Relaxed structures from a DFT study of CH3CH(CH3)NC(CH3)NC(CH3)CH3 adsorbed on Al/Ni-terminated NiAl(110)

They can include metastable forms and reference structures, such as a clean host or a free molecule. Learned potentials proposed many of the starting structures, and made any amorphous part.

A slab (Al56C8H16N2Ni56), relaxed in rev-vdW-DF2 with the first 56 atoms held:
138
Lattice="14.112 0 0 -4.704 11.6418 0 0 0 25" pbc="T T F"
Ni 0 0 6
Ni 7.056 0 6
Al 4.704 0.832 6
Al 11.76 0.832 6
Ni 2.352 1.663 6
Ni 9.408 1.663 6
Al 0 2.495 6
Al 7.056 2.495 6
Ni 4.704 3.326 6
Ni 11.76 3.326 6
Al 2.352 4.158 6
Al 9.408 4.158 6
Ni 0 4.989 6
Ni 7.056 4.989 6
Al -2.352 5.821 6
Al 4.704 5.821 6
Ni 2.352 6.652 6
Ni 9.408 6.652 6
Al 0 7.484 6
Al 7.056 7.484 6
Ni -2.352 8.316 6
Ni 4.704 8.316 6
Al 2.352 9.147 6
Al 9.408 9.147 6
Ni 0 9.979 6
Ni 7.056 9.979 6
Al -2.352 10.81 6
Al 4.704 10.81 6
Ni 3.528 0 8.037
Ni 10.584 0 8.037
Al 1.176 0.832 8.037
Al 8.232 0.832 8.037
Ni 5.88 1.663 8.037
Ni 12.936 1.663 8.037
Al 3.528 2.495 8.037
Al 10.584 2.495 8.037
Ni 1.176 3.326 8.037
Ni 8.232 3.326 8.037
Al -1.176 4.158 8.037
Al 5.88 4.158 8.037
Ni 3.528 4.989 8.037
Ni 10.584 4.989 8.037
Al 1.176 5.821 8.037
Al 8.232 5.821 8.037
Ni -1.176 6.652 8.037
Ni 5.88 6.652 8.037
Al 3.528 7.484 8.037
Al 10.584 7.484 8.037
Ni 1.176 8.316 8.037
Ni 8.232 8.316 8.037
Al -1.176 9.147 8.037
Al 5.88 9.147 8.037
Ni -3.528 9.979 8.037
Ni 3.528 9.979 8.037
Al 1.176 10.81 8.037
Al 8.232 10.81 8.037
Ni 9.413 1.677 10.03
Ni 11.756 3.319 10.047
Ni -0.011 4.97 10.027
Ni 7.065 4.995 10.038
Al 11.744 5.81 10.048
Ni 2.364 6.643 10.025
Ni 9.399 6.651 10.033
Ni 4.71 8.332 10.041
Al 2.364 9.144 10.046
Ni 7.055 9.982 10.046
Ni 9.403 11.635 10.036
Ni 7.033 0.007 10.081
Al 4.717 0.836 10.094
Al 11.758 0.832 10.071
Ni 2.359 1.644 10.053
Al -0.001 2.481 10.067
Al 7.053 2.498 10.095
Ni 4.73 3.325 10.05
Al 2.347 4.16 10.061
Al 9.411 4.163 10.06
Al 4.715 5.833 10.063
Al -0.003 7.47 10.066
Al 7.054 7.487 10.069
Ni -2.344 8.32 10.073
Al 9.398 9.14 10.055
Ni -0.004 9.976 10.138
Al -2.344 10.81 10.106
Al 4.707 10.821 10.059
Ni 1.217 8.283 11.937
Ni 10.584 0.004 11.994
Ni 3.523 0.064 12.047
Ni 12.929 1.659 11.996
Ni 1.15 3.325 11.985
Ni 8.272 3.363 11.99
Ni 3.536 5.026 11.978
Ni 10.583 4.984 11.994
Ni -1.213 6.601 11.958
Ni 5.884 6.676 12.001
Ni 8.216 8.323 11.995
Ni -3.581 9.946 11.978
Ni 3.533 9.993 11.981
Al 8.25 0.858 12.115
Ni 5.812 1.736 12.149
Al 3.481 2.573 12.094
Al 1.157 0.818 12.192
Al 10.586 2.494 12.21
Al -1.184 4.144 12.201
Al 5.897 4.204 12.165
Al 1.169 5.811 12.171
Al 8.233 5.835 12.206
Al 3.536 7.5 12.199
Al 10.551 7.466 12.159
Al 5.875 9.161 12.205
Al 1.206 10.76 12.205
Al 8.223 10.814 12.207
Al -1.193 9.105 12.269
N 0.091 11.378 13.749
C 5.418 1.075 14.084
N -0.9 9.349 14.199
H -1.527 7.411 14.256
H 7.358 0.119 14.534
H 3.45 1.998 14.487
C -0.41 10.478 14.671
H 7.306 1.884 14.781
H 4.852 3.054 14.794
C 6.726 0.954 14.881
C 4.491 2.018 14.86
C -1.288 8.178 15.027
H 0.75 7.455 15.164
H -3.361 8.811 15.168
C -0.128 7.571 15.818
C -2.582 8.38 15.816
H 4.449 1.771 15.937
H 6.558 0.809 15.966
C -0.448 10.817 16.132
H -0.424 6.572 16.172
H -2.942 7.403 16.174
H -1.28 11.517 16.306
H 0.474 11.302 16.464
H 0.172 8.158 16.697
H -2.464 9.035 16.691
H -0.623 9.935 16.746

A slab (Al56C8H16N2Ni56), relaxed in rev-vdW-DF2 with the first 56 atoms held:
138
Lattice="14.112 0 0 -4.704 11.6418 0 0 0 25" pbc="T T F"
Ni 0 0 6
Ni 7.056 0 6
Al 4.704 0.832 6
Al 11.76 0.832 6
Ni 2.352 1.663 6
Ni 9.408 1.663 6
Al 0 2.495 6
Al 7.056 2.495 6
Ni 4.704 3.326 6
Ni 11.76 3.326 6
Al 2.352 4.158 6
Al 9.408 4.158 6
Ni 0 4.989 6
Ni 7.056 4.989 6
Al -2.352 5.821 6
Al 4.704 5.821 6
Ni 2.352 6.652 6
Ni 9.408 6.652 6
Al 0 7.484 6
Al 7.056 7.484 6
Ni -2.352 8.316 6
Ni 4.704 8.316 6
Al 2.352 9.147 6
Al 9.408 9.147 6
Ni 0 9.979 6
Ni 7.056 9.979 6
Al -2.352 10.81 6
Al 4.704 10.81 6
Ni 3.528 0 8.037
Ni 10.584 0 8.037
Al 1.176 0.832 8.037
Al 8.232 0.832 8.037
Ni 5.88 1.663 8.037
Ni 12.936 1.663 8.037
Al 3.528 2.495 8.037
Al 10.584 2.495 8.037
Ni 1.176 3.326 8.037
Ni 8.232 3.326 8.037
Al -1.176 4.158 8.037
Al 5.88 4.158 8.037
Ni 3.528 4.989 8.037
Ni 10.584 4.989 8.037
Al 1.176 5.821 8.037
Al 8.232 5.821 8.037
Ni -1.176 6.652 8.037
Ni 5.88 6.652 8.037
Al 3.528 7.484 8.037
Al 10.584 7.484 8.037
Ni 1.176 8.316 8.037
Ni 8.232 8.316 8.037
Al -1.176 9.147 8.037
Al 5.88 9.147 8.037
Ni -3.528 9.979 8.037
Ni 3.528 9.979 8.037
Al 1.176 10.81 8.037
Al 8.232 10.81 8.037
Ni 7.061 0.013 10.03
Ni 2.378 1.66 10.05
Ni 9.405 1.656 10.047
Ni 4.713 3.332 10.038
Ni 11.75 3.306 10.027
Al 9.392 4.147 10.049
Ni 0.012 4.98 10.025
Ni 7.047 4.987 10.033
Ni 2.359 6.669 10.041
Al 0.013 7.481 10.046
Ni 4.703 8.319 10.046
Ni 7.051 9.97 10.036
Al 4.701 0.835 10.096
Al 11.76 0.817 10.066
Al -0.005 2.496 10.06
Al 7.059 2.499 10.06
Al 2.363 4.169 10.063
Al 4.702 5.824 10.069
Al 11.756 5.806 10.066
Ni 9.415 6.656 10.074
Al 7.046 7.476 10.054
Ni -2.357 8.31 10.135
Al 9.416 9.146 10.108
Al 2.356 9.158 10.059
Ni -0.019 9.988 10.077
Al -2.339 10.812 10.096
Al 4.703 10.81 10.071
Ni -4.694 11.619 10.056
Ni -1.136 6.622 11.935
Ni 5.921 1.699 11.992
Ni 12.912 1.658 11.985
Ni 8.232 3.32 11.994
Ni 1.185 3.362 11.978
Ni 10.545 4.94 11.96
Ni 3.532 5.013 12.001
Ni 5.864 6.66 11.995
Ni 1.184 8.329 11.981
Ni 8.174 8.282 11.979
Ni 3.529 9.983 11.995
Ni 5.875 11.638 11.996
Al 1.132 0.906 12.093
Ni -3.525 10.025 12.059
Al 1.195 10.836 12.118
Ni 3.46 0.072 12.152
Al 8.236 0.83 12.21
Al 3.546 2.54 12.166
Al 10.578 2.481 12.201
Al -1.183 4.147 12.168
Al 5.881 4.172 12.206
Al 1.182 5.836 12.198
Al 8.197 5.802 12.162
Al 3.525 7.497 12.205
Al -1.136 9.102 12.19
Al 5.869 9.151 12.208
Al 8.217 10.793 12.191
Al 10.555 7.45 12.273
N -2.256 9.705 13.747
C -1.645 11.048 14.085
H 10.334 5.702 14.225
N 10.906 7.658 14.201
H 1.067 0.297 14.444
H 0.306 10.133 14.566
C -2.643 8.75 14.672
C 2.098 0.332 14.841
H 4.922 0.254 14.801
H 2.447 1.374 14.794
C -0.347 10.957 14.902
C 10.573 6.456 15.009
H -1.464 5.836 15.157
H 8.481 7.019 15.174
C 11.743 5.846 15.783
C 9.286 6.629 15.816
H 2.021 0.085 15.918
H 11.493 4.803 16.029
H -0.533 10.813 15.983
C -2.353 8.932 16.133
H 8.968 5.65 16.206
H -1.305 8.665 16.339
H -2.498 9.97 16.438
H -2.14 6.362 16.724
H 9.397 7.311 16.671
H -2.996 8.298 16.746

A slab (Al56C8H16N2Ni56), relaxed in rev-vdW-DF2 with the first 56 atoms held:
138
Lattice="14.112 0 0 -4.704 11.6418 0 0 0 25" pbc="T T F"
Ni 0 0 6
Ni 7.056 0 6
Al 4.704 0.832 6
Al 11.76 0.832 6
Ni 2.352 1.663 6
Ni 9.408 1.663 6
Al 0 2.495 6
Al 7.056 2.495 6
Ni 4.704 3.326 6
Ni 11.76 3.326 6
Al 2.352 4.158 6
Al 9.408 4.158 6
Ni 0 4.989 6
Ni 7.056 4.989 6
Al -2.352 5.821 6
Al 4.704 5.821 6
Ni 2.352 6.652 6
Ni 9.408 6.652 6
Al 0 7.484 6
Al 7.056 7.484 6
Ni -2.352 8.316 6
Ni 4.704 8.316 6
Al 2.352 9.147 6
Al 9.408 9.147 6
Ni 0 9.979 6
Ni 7.056 9.979 6
Al -2.352 10.81 6
Al 4.704 10.81 6
Ni 3.528 0 8.037
Ni 10.584 0 8.037
Al 1.176 0.832 8.037
Al 8.232 0.832 8.037
Ni 5.88 1.663 8.037
Ni 12.936 1.663 8.037
Al 3.528 2.495 8.037
Al 10.584 2.495 8.037
Ni 1.176 3.326 8.037
Ni 8.232 3.326 8.037
Al -1.176 4.158 8.037
Al 5.88 4.158 8.037
Ni 3.528 4.989 8.037
Ni 10.584 4.989 8.037
Al 1.176 5.821 8.037
Al 8.232 5.821 8.037
Ni -1.176 6.652 8.037
Ni 5.88 6.652 8.037
Al 3.528 7.484 8.037
Al 10.584 7.484 8.037
Ni 1.176 8.316 8.037
Ni 8.232 8.316 8.037
Al -1.176 9.147 8.037
Al 5.88 9.147 8.037
Ni -3.528 9.979 8.037
Ni 3.528 9.979 8.037
Al 1.176 10.81 8.037
Al 8.232 10.81 8.037
Ni -0.005 0.021 10.049
Ni 2.353 1.67 10.035
Ni 4.704 3.324 10.045
Ni 7.054 4.973 10.043
Ni 2.361 6.654 10.027
Ni 9.395 6.659 10.024
Ni -2.342 8.332 10.028
Ni 4.693 8.31 10.035
Ni 0.003 9.987 10.041
Ni 7.029 9.986 10.048
Ni 2.342 11.629 10.029
Al 4.702 0.833 10.07
Al 11.752 0.839 10.099
Ni 9.436 1.662 10.085
Al -0.011 2.496 10.108
Al 7.053 2.486 10.06
Al 2.357 4.163 10.057
Al 9.403 4.162 10.053
Ni -0.016 4.977 10.074
Al -2.349 5.834 10.062
Al 4.707 5.818 10.068
Al 0.011 7.49 10.051
Al 7.044 7.473 10.061
Al 2.346 9.142 10.056
Al 9.411 9.146 10.058
Al -2.352 10.824 10.065
Al 4.703 10.81 10.088
Ni 11.775 3.338 10.154
Ni 10.573 5.025 11.949
Ni 3.531 0.009 11.996
Ni 5.874 1.66 11.993
Ni 8.229 3.316 11.983
Ni 1.209 3.357 11.984
Ni 3.542 4.985 11.991
Ni 5.877 6.631 12
Ni -1.154 6.684 11.967
Ni 1.173 8.323 11.987
Ni 8.215 8.286 11.973
Ni 3.482 9.943 11.983
Ni -3.507 9.986 11.983
Al 8.21 0.81 12.108
Ni 12.94 1.643 12.067
Al 1.206 5.841 12.136
Al 8.275 10.747 12.083
Ni 5.94 11.571 12.128
Al 1.189 0.849 12.194
Al 3.53 2.496 12.203
Al 10.556 2.552 12.222
Al 5.884 4.146 12.202
Al 8.233 5.808 12.197
Al 3.524 7.471 12.205
Al 10.575 7.501 12.154
Al 5.856 9.104 12.153
Al -1.171 9.168 12.178
Al 1.169 10.813 12.209
Al -1.149 4.212 12.421
N 11.634 1.896 13.788
C 11.017 0.54 14.074
H -0.906 6.676 14.288
N -1.428 3.883 14.385
H 8.3 11.28 14.427
H 9.059 1.447 14.533
H 1.115 4.975 14.75
H 6.92 10.187 14.714
H 4.431 11.319 14.724
C 12.097 2.758 14.759
C 7.263 11.227 14.811
C 9.699 0.611 14.864
H -2.468 6.335 15.075
C -1.377 6.256 15.194
C -0.954 4.815 15.447
C 0.556 4.671 15.648
H 0.834 3.627 15.86
H 7.334 11.425 15.898
H 9.843 0.73 15.955
H -1.065 6.882 16.045
C 11.908 2.446 16.222
H 11.505 1.453 16.381
H -1.437 4.531 16.389
H 0.887 5.303 16.486
H 11.206 3.166 16.672
H 12.862 2.518 16.763

A slab (Al56C8H16N2Ni56), relaxed in rev-vdW-DF2 with the first 56 atoms held:
138
Lattice="14.112 0 0 -4.704 11.6418 0 0 0 25" pbc="T T F"
Ni 0 0 6
Ni 7.056 0 6
Al 4.704 0.832 6
Al 11.76 0.832 6
Ni 2.352 1.663 6
Ni 9.408 1.663 6
Al 0 2.495 6
Al 7.056 2.495 6
Ni 4.704 3.326 6
Ni 11.76 3.326 6
Al 2.352 4.158 6
Al 9.408 4.158 6
Ni 0 4.989 6
Ni 7.056 4.989 6
Al -2.352 5.821 6
Al 4.704 5.821 6
Ni 2.352 6.652 6
Ni 9.408 6.652 6
Al 0 7.484 6
Al 7.056 7.484 6
Ni -2.352 8.316 6
Ni 4.704 8.316 6
Al 2.352 9.147 6
Al 9.408 9.147 6
Ni 0 9.979 6
Ni 7.056 9.979 6
Al -2.352 10.81 6
Al 4.704 10.81 6
Ni 3.528 0 8.037
Ni 10.584 0 8.037
Al 1.176 0.832 8.037
Al 8.232 0.832 8.037
Ni 5.88 1.663 8.037
Ni 12.936 1.663 8.037
Al 3.528 2.495 8.037
Al 10.584 2.495 8.037
Ni 1.176 3.326 8.037
Ni 8.232 3.326 8.037
Al -1.176 4.158 8.037
Al 5.88 4.158 8.037
Ni 3.528 4.989 8.037
Ni 10.584 4.989 8.037
Al 1.176 5.821 8.037
Al 8.232 5.821 8.037
Ni -1.176 6.652 8.037
Ni 5.88 6.652 8.037
Al 3.528 7.484 8.037
Al 10.584 7.484 8.037
Ni 1.176 8.316 8.037
Ni 8.232 8.316 8.037
Al -1.176 9.147 8.037
Al 5.88 9.147 8.037
Ni -3.528 9.979 8.037
Ni 3.528 9.979 8.037
Al 1.176 10.81 8.037
Al 8.232 10.81 8.037
Ni 7.057 0.014 10.034
Ni 9.405 1.669 10.05
Al -0.04 2.459 10.013
Ni 11.754 3.328 10.046
Ni 7.086 4.995 10.023
Ni 9.426 6.643 10.048
Al -0.004 7.472 10.047
Al 7.085 7.498 10.039
Ni -2.353 8.306 10.045
Ni -0.01 9.983 10.024
Ni 7.055 9.978 10.036
Ni 9.391 11.612 10.02
Al 4.705 0.836 10.066
Al 11.747 0.827 10.065
Ni 2.361 1.675 10.095
Al 7.049 2.501 10.074
Ni 4.678 3.339 10.082
Al 2.342 4.155 10.089
Al 9.417 4.156 10.07
Ni 0.007 4.97 10.055
Al -2.339 5.815 10.08
Al 4.727 5.841 10.065
Ni 2.369 6.66 10.147
Ni 4.706 8.319 10.079
Al 9.41 9.134 10.063
Al 2.354 9.155 10.084
Al -2.355 10.804 10.07
Al 4.712 10.821 10.055
Ni 1.029 3.187 11.907
Ni 5.99 6.698 11.942
Ni 1.123 8.29 11.947
Ni 3.531 0.029 11.987
Ni 10.581 0.013 11.998
Ni 12.911 1.636 11.988
Ni 5.848 1.66 12.001
Ni 8.252 3.325 11.994
Ni 3.616 4.958 11.954
Ni 10.595 4.982 12.001
Ni -1.134 6.647 12.008
Ni 8.248 8.309 11.995
Ni -3.539 9.937 11.994
Ni 3.555 10.041 11.977
Al 1.136 0.75 12.118
Al 5.935 4.159 12.138
Al 8.216 0.852 12.201
Al 10.587 2.493 12.209
Al -1.193 4.149 12.214
Al 1.202 5.749 12.239
Al 8.266 5.813 12.206
Al 10.605 7.465 12.205
Al -1.181 9.16 12.187
Al 5.903 9.173 12.192
Al 1.174 10.804 12.18
Al 8.223 10.796 12.201
Al 3.563 7.57 12.304
Al 3.515 2.542 12.354
N 2.673 5.362 13.681
N 2.808 3.068 14.172
C 3.197 6.708 14.184
H 2.904 1.035 14.347
H 5.231 5.93 14.431
H 1.199 7.563 14.539
C 2.534 4.298 14.568
H 0.503 1.901 14.943
C 4.5 6.559 14.965
C 2.209 7.568 14.981
H 2.557 8.614 14.965
C 2.688 1.865 15.053
H 4.963 7.55 15.103
C 1.296 1.559 15.625
H 4.794 1.933 15.58
H 1.195 0.468 15.731
H 0.995 5.07 15.82
C 1.989 4.607 15.933
H 4.357 6.136 15.979
H 2.125 7.275 16.043
C 3.82 1.825 16.081
H 2.625 5.333 16.451
H 3.807 0.854 16.598
H 1.117 1.997 16.616
H 1.897 3.725 16.561
H 3.729 2.617 16.838
